Relaxed structures from a DFT study of N on O's site next to interstitial Li in Ga2O3 (C2/m)

They can include metastable forms and reference structures, such as a clean host or a free molecule. Learned potentials proposed many of the starting structures, and made any amorphous part.

A periodic cell (Ga68LiNO101), relaxed in HSE06:
171
Lattice="-3.3664 -4.563 -11.2802 -1.3865 -12.168 5.6401 -10.8923 6.084 -5.6401" pbc="T T T"
Ga -13.54 1.528 -15.252
O -13.064 -4.58 -13.497
O -13.108 -1.519 -13.481
O -13.048 1.549 -13.486
Ga -10.194 -0.007 -12.957
Ga -10.189 -3.049 -12.944
O -9.212 -1.526 -12.65
O -9.214 -4.576 -12.642
Ga -13.433 -6.095 -12.343
Ga -13.383 -3.062 -12.33
Ga -13.367 0.028 -12.322
O -11.557 -6.086 -11.657
O -5.412 -4.574 -11.637
O -11.537 -3.042 -11.647
O -11.529 -0.007 -11.642
O -13.612 -7.614 -10.93
O -7.469 -6.108 -10.873
O -13.605 -4.567 -10.919
O -7.462 -3.059 -10.91
O -13.597 -1.524 -10.916
Ga -11.735 -10.667 -10.256
Ga -11.747 -7.611 -10.256
Ga -5.539 -6.074 -10.241
Ga -11.744 -4.554 -10.236
Ga -5.568 -3.041 -10.231
Ga -11.715 -1.515 -10.224
Ga -11.708 1.533 -10.209
O -9.845 -7.605 -9.967
O -3.633 -6.078 -9.901
O -9.834 -4.529 -9.925
O -9.806 -1.517 -9.904
O -9.822 1.511 -9.885
Ga -8.891 -9.149 -9.686
Ga -8.906 -6.062 -9.668
Ga -8.811 -3.03 -9.628
Ga -8.811 0.005 -9.624
O -12.067 -12.186 -9.087
O -12.073 -9.137 -9.107
O -12.075 -6.077 -9.099
O -5.896 -4.574 -9.07
O -12.068 -3.034 -9.073
O -5.897 -1.529 -9.076
O -12.068 0 -9.068
O -12.069 3.051 -9.055
O -5.78 -7.599 -9.004
Li -7.329 -7.569 -8.164
O -8.365 -9.053 -7.932
O -8.436 -6.141 -7.874
O -8.359 -3.058 -7.853
O -8.372 -12.126 -7.828
O -8.353 -0.01 -7.845
Ga -5.434 -10.668 -7.3
Ga -11.654 -9.147 -7.323
Ga -11.656 -6.058 -7.32
Ga -5.433 -4.547 -7.301
Ga -11.599 -3.036 -7.301
Ga -5.446 -1.514 -7.303
Ga -11.591 -0.002 -7.3
Ga -11.588 3.04 -7.29
Ga -5.199 -7.592 -7.194
O -10.627 -10.64 -7.056
O -4.44 -12.188 -7.031
O -4.384 -9.183 -6.998
O -10.714 -7.596 -7.046
O -4.363 -6.01 -6.996
O -10.62 -4.566 -7.027
O -4.45 -3.03 -7.01
O -10.604 -1.523 -7.012
O -10.61 1.516 -6.997
O -10.61 4.562 -6.999
Ga -8.684 -13.662 -6.68
Ga -8.701 -4.578 -6.706
Ga -2.543 -3.029 -6.672
Ga -8.687 -1.529 -6.691
Ga -8.687 1.515 -6.696
Ga -8.698 -10.578 -6.649
Ga -8.908 -7.645 -6.487
O -6.728 -7.517 -6.128
O -6.792 -13.706 -6.007
O -6.756 -10.696 -6.022
O -12.948 -9.119 -5.986
O -12.962 -6.058 -5.997
O -6.801 -4.57 -6.037
O -6.793 -1.531 -6.011
O -6.791 1.515 -6.002
O -8.848 -12.205 -5.264
N -8.828 -9.138 -5.301
O -8.876 -6.062 -5.284
O -2.687 -4.549 -5.265
O -8.851 -3.049 -5.291
O -2.712 -1.513 -5.265
O -8.842 -0.008 -5.283
O -8.843 3.032 -5.28
Ga -6.954 -12.168 -4.604
Ga -7.017 -9.137 -4.597
Ga -13.103 -7.602 -4.581
Ga -6.922 -6.091 -4.649
Ga -6.954 -3.045 -4.608
Ga -6.955 -0.003 -4.599
Ga -6.954 3.033 -4.604
O -5.037 -15.214 -4.264
O -5.036 -12.175 -4.275
O -5.067 -9.113 -4.293
O -11.202 -7.604 -4.257
O -5.014 -6.076 -4.285
O -11.196 -4.557 -4.274
O -5.035 -3.045 -4.273
O -11.18 -1.521 -4.276
O -5.043 -0.003 -4.255
O -11.161 1.519 -4.266
Ga -4.052 -13.689 -3.976
Ga -4.079 -10.635 -3.993
Ga -10.167 -9.139 -4.007
Ga -4.053 -7.611 -3.975
Ga -10.223 -6.083 -3.971
Ga -4.035 -4.559 -3.973
Ga -10.193 -3.044 -3.993
Ga -4.054 -1.523 -3.966
Ga -10.18 -0.007 -3.984
Ga -10.173 3.043 -3.982
O -7.252 -7.569 -3.457
O -7.283 -4.572 -3.471
O -7.265 -10.673 -3.421
O -7.293 -1.527 -3.448
O -7.292 1.514 -3.435
O -3.586 -13.68 -2.2
O -3.613 -10.637 -2.213
O -9.76 -9.136 -2.203
O -3.603 -7.601 -2.199
O -9.74 -6.092 -2.211
O -3.591 -4.554 -2.192
O -9.726 -3.055 -2.22
O -3.602 -1.52 -2.184
O -3.602 1.531 -2.195
Ga -6.828 -10.644 -1.653
Ga -6.831 -7.589 -1.675
Ga -6.848 -4.562 -1.692
Ga -6.847 -1.526 -1.672
O -5.847 -12.168 -1.352
O -5.853 -9.114 -1.367
O -5.844 -6.068 -1.37
O -11.989 -4.571 -1.375
O -5.854 -3.045 -1.386
Ga -10.076 -7.62 -1.061
Ga -10.075 -4.572 -1.06
Ga -3.944 -12.158 -1.043
Ga -3.943 -9.121 -1.044
Ga -3.934 -6.079 -1.044
Ga -3.944 -3.041 -1.029
Ga -3.935 0.009 -1.039
O -2.051 -9.117 -0.363
O -8.186 -7.613 -0.384
O -2.044 -6.077 -0.362
O -8.19 -4.573 -0.391
O -2.037 -3.038 -0.333
O -10.24 -6.093 0.349
O -4.108 -10.632 0.367
O -4.098 -7.589 0.374
O -4.094 -4.541 0.383
Ga -2.22 -10.639 1.049
Ga -2.206 -7.602 1.048
Ga -2.175 -4.57 1.042
O -6.463 -6.116 1.337
O -6.43 -9.125 1.379
Ga -5.445 -10.646 1.669
Ga -5.44 -7.606 1.676
O -2.558 -12.159 2.211
O -2.553 -9.118 2.207
O -2.52 -6.073 2.205
Ga -2.088 -12.172 3.981
Ga -2.082 -9.134 3.98

A periodic cell (Ga68LiNO101), relaxed in DD-r2SCAN (26.5% exact exchange):
171
Lattice="-3.3153 -4.5262 -11.2031 -1.3831 -12.0698 5.6015 -10.7797 6.0349 -5.6015" pbc="T T T"
Ga -13.382 1.516 -15.146
O -12.912 -4.543 -13.403
O -12.957 -1.506 -13.388
O -12.896 1.537 -13.392
Ga -10.077 -3.025 -12.854
Ga -10.083 -0.008 -12.867
O -9.106 -4.54 -12.556
O -9.103 -1.515 -12.565
Ga -13.285 -6.046 -12.256
Ga -13.237 -3.037 -12.244
Ga -13.221 0.028 -12.235
O -11.427 -6.036 -11.571
O -5.34 -4.537 -11.553
O -11.408 -3.016 -11.562
O -11.4 -0.007 -11.556
O -13.469 -7.553 -10.858
O -7.384 -6.058 -10.799
O -13.463 -4.53 -10.847
O -7.377 -3.034 -10.838
O -13.457 -1.511 -10.845
Ga -11.611 -10.581 -10.184
Ga -11.622 -7.55 -10.183
Ga -5.472 -6.024 -10.17
Ga -11.62 -4.516 -10.165
Ga -5.501 -3.017 -10.16
Ga -11.591 -1.502 -10.154
Ga -11.585 1.521 -10.139
O -9.737 -7.544 -9.894
O -9.729 -4.489 -9.854
O -3.584 -6.028 -9.831
O -9.701 -1.503 -9.832
O -9.719 1.5 -9.811
Ga -8.79 -9.078 -9.62
Ga -8.805 -6.01 -9.602
Ga -8.709 -3.002 -9.56
Ga -8.708 0.007 -9.556
O -11.949 -12.088 -9.022
O -11.951 -9.064 -9.041
O -11.954 -6.028 -9.034
O -5.835 -4.537 -9.006
O -11.949 -3.009 -9.01
O -5.836 -1.517 -9.012
O -11.95 0 -9.005
O -11.952 3.027 -8.992
O -5.71 -7.537 -8.942
Li -7.249 -7.506 -8.114
O -8.27 -8.983 -7.877
O -8.272 -12.03 -7.774
O -8.341 -6.087 -7.821
O -8.261 -3.032 -7.799
O -8.254 -0.009 -7.791
Ga -5.378 -10.583 -7.25
Ga -11.534 -9.072 -7.27
Ga -11.538 -6.009 -7.268
Ga -11.485 -3.011 -7.25
Ga -5.389 -1.501 -7.252
Ga -11.476 -0.001 -7.25
Ga -5.391 -13.586 -7.249
Ga -5.376 -4.508 -7.249
Ga -11.474 3.015 -7.24
Ga -5.142 -7.531 -7.144
O -4.386 -12.09 -6.985
O -10.514 -10.557 -7.01
O -4.333 -9.111 -6.951
O -10.597 -7.534 -6.998
O -10.508 -4.528 -6.979
O -4.395 -3.005 -6.964
O -10.492 -1.509 -6.966
O -10.498 1.504 -6.951
O -10.497 4.526 -6.953
O -4.311 -5.959 -6.95
Ga -8.609 -4.54 -6.658
Ga -8.591 -13.554 -6.633
Ga -8.606 -10.495 -6.602
Ga -2.508 -3.004 -6.624
Ga -8.594 -1.515 -6.644
Ga -8.594 1.504 -6.648
Ga -8.803 -7.583 -6.445
O -6.66 -7.454 -6.089
O -6.716 -13.596 -5.96
O -6.682 -10.611 -5.975
O -12.828 -6.01 -5.951
O -6.727 -4.531 -5.99
O -6.718 -1.518 -5.965
O -6.716 1.502 -5.955
O -12.813 -9.045 -5.939
N -8.741 -9.065 -5.263
O -8.763 -3.024 -5.257
O -8.76 -12.107 -5.231
O -8.786 -6.011 -5.248
O -2.657 -4.511 -5.231
O -2.682 -1.501 -5.231
O -8.754 -0.008 -5.249
O -8.755 3.007 -5.246
Ga -6.884 -12.071 -4.572
Ga -6.946 -9.066 -4.56
Ga -6.855 -6.04 -4.615
Ga -6.885 -3.02 -4.576
Ga -6.886 -0.003 -4.567
Ga -6.885 3.008 -4.572
Ga -12.976 -7.539 -4.549
O -5.017 -9.039 -4.262
O -4.965 -6.027 -4.254
O -4.986 -15.091 -4.231
O -4.984 -12.078 -4.242
O -11.096 -7.54 -4.221
O -11.087 -4.52 -4.24
O -4.985 -3.021 -4.24
O -11.071 -1.509 -4.242
O -4.992 -0.003 -4.222
O -11.051 1.505 -4.234
Ga -4.032 -10.55 -3.965
Ga -10.066 -9.064 -3.976
Ga -10.087 -3.02 -3.963
Ga -10.074 -0.008 -3.955
Ga -10.068 3.018 -3.954
Ga -4.003 -13.579 -3.947
Ga -4.006 -7.549 -3.946
Ga -10.115 -6.033 -3.943
Ga -3.988 -4.522 -3.944
Ga -4.006 -1.511 -3.937
O -7.197 -10.59 -3.393
O -7.183 -7.507 -3.431
O -7.218 -4.534 -3.444
O -7.228 -1.515 -3.422
O -7.228 1.502 -3.409
O -3.541 -13.569 -2.184
O -3.57 -10.551 -2.198
O -9.658 -9.062 -2.187
O -3.56 -7.54 -2.183
O -9.637 -6.042 -2.194
O -3.548 -4.518 -2.176
O -9.624 -3.03 -2.204
O -3.559 -1.508 -2.168
O -3.558 1.517 -2.18
Ga -6.77 -7.527 -1.661
Ga -6.788 -4.525 -1.678
Ga -6.787 -1.514 -1.66
Ga -6.766 -10.558 -1.638
O -5.795 -9.04 -1.358
O -5.786 -6.018 -1.36
O -11.873 -4.534 -1.368
O -5.796 -3.02 -1.376
O -5.788 -12.07 -1.343
Ga -9.98 -7.558 -1.051
Ga -9.978 -4.535 -1.05
Ga -3.904 -12.06 -1.034
Ga -3.904 -9.047 -1.035
Ga -3.895 -6.03 -1.035
Ga -3.905 -3.016 -1.021
Ga -3.896 0.008 -1.03
O -2.031 -9.043 -0.356
O -8.107 -7.553 -0.376
O -2.024 -6.028 -0.355
O -8.111 -4.535 -0.381
O -2.018 -3.014 -0.328
O -10.148 -6.044 0.345
O -4.074 -10.546 0.362
O -4.064 -7.528 0.369
O -4.059 -4.504 0.381
Ga -2.204 -10.554 1.043
Ga -2.19 -7.541 1.042
Ga -2.159 -4.534 1.036
O -6.409 -6.07 1.332
O -6.376 -9.053 1.374
Ga -5.393 -10.561 1.659
Ga -5.388 -7.547 1.667
O -2.55 -12.06 2.198
O -2.543 -9.045 2.194
O -2.509 -6.024 2.191
Ga -2.082 -12.073 3.955

A periodic cell (Ga68LiNO101), relaxed in r2SCAN:
171
Lattice="-3.3555 -4.5596 -11.2827 -1.3864 -12.1589 5.6413 -10.8701 6.0794 -5.6413" pbc="T T T"
Ga -13.504 1.528 -15.251
O -13.018 -4.577 -13.498
O -13.065 -1.517 -13.482
O -13.002 1.549 -13.486
Ga -10.178 -0.008 -12.962
Ga -10.171 -3.047 -12.948
O -9.19 -1.526 -12.656
O -9.192 -4.573 -12.647
Ga -13.404 -6.09 -12.345
Ga -13.353 -3.06 -12.332
Ga -13.337 0.028 -12.323
O -11.529 -6.081 -11.652
O -5.395 -4.569 -11.632
O -11.51 -3.039 -11.642
O -11.502 -0.006 -11.636
O -13.588 -7.608 -10.938
O -7.455 -6.102 -10.878
O -13.581 -4.563 -10.927
O -7.448 -3.055 -10.917
O -13.574 -1.522 -10.924
Ga -11.713 -10.66 -10.257
Ga -11.725 -7.605 -10.256
Ga -5.525 -6.069 -10.24
Ga -11.722 -4.55 -10.237
Ga -5.556 -3.039 -10.231
Ga -11.693 -1.513 -10.224
Ga -11.687 1.532 -10.209
O -9.826 -7.6 -9.963
O -3.623 -6.071 -9.898
O -9.817 -4.523 -9.922
O -9.788 -1.515 -9.9
O -9.805 1.511 -9.878
Ga -8.871 -9.145 -9.686
Ga -8.886 -6.055 -9.667
Ga -8.788 -3.025 -9.625
Ga -8.788 0.006 -9.622
O -12.062 -12.178 -9.088
O -12.066 -9.131 -9.108
O -12.068 -6.073 -9.1
O -5.901 -4.57 -9.07
O -12.062 -3.031 -9.074
O -5.902 -1.527 -9.077
O -12.063 0 -9.069
O -12.064 3.049 -9.056
O -5.766 -7.593 -9.005
Li -7.314 -7.565 -8.165
O -8.342 -9.053 -7.931
O -8.413 -6.134 -7.873
O -8.326 -3.055 -7.854
O -8.338 -12.119 -7.828
O -8.319 -0.009 -7.847
Ga -5.429 -10.662 -7.304
Ga -11.638 -9.142 -7.326
Ga -11.641 -6.052 -7.323
Ga -5.428 -4.541 -7.303
Ga -11.583 -3.033 -7.304
Ga -5.44 -1.512 -7.306
Ga -11.574 -0.001 -7.304
Ga -11.571 3.038 -7.294
Ga -5.186 -7.587 -7.192
O -10.607 -10.634 -7.061
O -10.695 -7.59 -7.053
O -4.429 -12.179 -7.037
O -4.373 -9.18 -7.003
O -4.352 -6.001 -7.001
O -10.6 -4.562 -7.031
O -4.438 -3.026 -7.015
O -10.582 -1.521 -7.018
O -10.588 1.515 -7.003
O -10.587 4.559 -7.005
Ga -8.666 -13.654 -6.681
Ga -8.683 -10.574 -6.65
Ga -8.686 -4.573 -6.706
Ga -2.536 -3.026 -6.671
Ga -8.669 -1.527 -6.692
Ga -8.669 1.515 -6.697
Ga -8.893 -7.639 -6.49
O -6.715 -7.517 -6.123
O -6.776 -13.695 -6
O -6.741 -10.686 -6.016
O -12.92 -9.112 -5.978
O -12.935 -6.054 -5.99
O -6.786 -4.566 -6.031
O -6.777 -1.53 -6.005
O -6.775 1.513 -5.997
O -8.835 -12.194 -5.271
N -8.816 -9.132 -5.304
O -8.862 -6.055 -5.287
O -2.685 -4.545 -5.27
O -8.838 -3.047 -5.297
O -2.711 -1.511 -5.27
O -8.828 -0.008 -5.29
O -8.83 3.029 -5.287
Ga -6.942 -12.159 -4.603
Ga -7.004 -9.128 -4.601
Ga -13.081 -7.595 -4.579
Ga -6.913 -6.086 -4.646
Ga -6.943 -3.043 -4.607
Ga -6.944 -0.003 -4.599
Ga -6.943 3.03 -4.604
O -5.03 -15.202 -4.258
O -5.028 -12.166 -4.27
O -5.059 -9.106 -4.289
O -5.008 -6.072 -4.28
O -11.178 -4.553 -4.268
O -5.029 -3.044 -4.269
O -11.162 -1.52 -4.27
O -11.14 1.516 -4.262
O -11.185 -7.597 -4.25
O -5.036 -0.004 -4.25
Ga -4.039 -13.678 -3.972
Ga -4.067 -10.627 -3.99
Ga -10.146 -9.131 -4.004
Ga -4.04 -7.604 -3.971
Ga -10.2 -6.077 -3.967
Ga -4.023 -4.556 -3.969
Ga -10.17 -3.042 -3.989
Ga -4.042 -1.522 -3.962
Ga -10.155 -0.008 -3.981
Ga -10.15 3.041 -3.98
O -7.255 -7.563 -3.456
O -7.287 -4.568 -3.469
O -7.268 -10.665 -3.422
O -7.297 -1.527 -3.447
O -7.297 1.513 -3.434
O -3.562 -13.669 -2.198
O -3.59 -10.629 -2.212
O -9.726 -9.129 -2.203
O -3.58 -7.595 -2.198
O -9.705 -6.087 -2.21
O -3.568 -4.551 -2.191
O -9.692 -3.053 -2.219
O -3.579 -1.519 -2.183
O -3.579 1.528 -2.194
Ga -6.822 -10.635 -1.656
Ga -6.825 -7.583 -1.677
Ga -6.842 -4.559 -1.693
Ga -6.841 -1.525 -1.674
O -5.836 -12.158 -1.356
O -5.842 -9.106 -1.37
O -5.832 -6.062 -1.372
O -11.966 -4.567 -1.379
O -5.842 -3.043 -1.389
Ga -10.058 -7.614 -1.06
Ga -10.057 -4.569 -1.059
Ga -3.937 -12.148 -1.042
Ga -3.936 -9.113 -1.043
Ga -3.927 -6.074 -1.043
Ga -3.936 -3.039 -1.028
Ga -3.928 0.008 -1.038
O -2.046 -9.11 -0.356
O -8.17 -7.608 -0.377
O -2.039 -6.072 -0.354
O -8.174 -4.569 -0.382
O -2.032 -3.036 -0.327
O -10.227 -6.088 0.344
O -4.106 -10.624 0.362
O -4.096 -7.584 0.369
O -4.09 -4.537 0.381
Ga -2.172 -4.567 1.045
Ga -2.22 -10.63 1.052
Ga -2.205 -7.596 1.05
O -6.457 -6.115 1.342
O -6.423 -9.12 1.386
Ga -5.433 -10.64 1.674
Ga -5.428 -7.603 1.681
O -2.575 -12.149 2.214
O -2.569 -9.111 2.21
O -2.535 -6.068 2.206
Ga -2.093 -12.162 3.981
Ga -2.087 -9.127 3.98
